Relaxed crystal structures

Rb2Ba2Ir2O9 (P-3m1), relaxed in r2SCAN:
{"group": "P-3m1", "cell": {"a": 5.853, "c": 7.943}, "sites": [["Rb", "2d", "1/3", "2/3", 0.3044], ["Ba", "1a", 0, 0, 0], ["Ba", "1b", 0, 0, 0.5], ["Ir", "2d", "1/3", "2/3", 0.8568], ["O", "3e", 0.5, 0, 0], ["O", "6i", 0.1812, 0.8188, 0.7264]]}
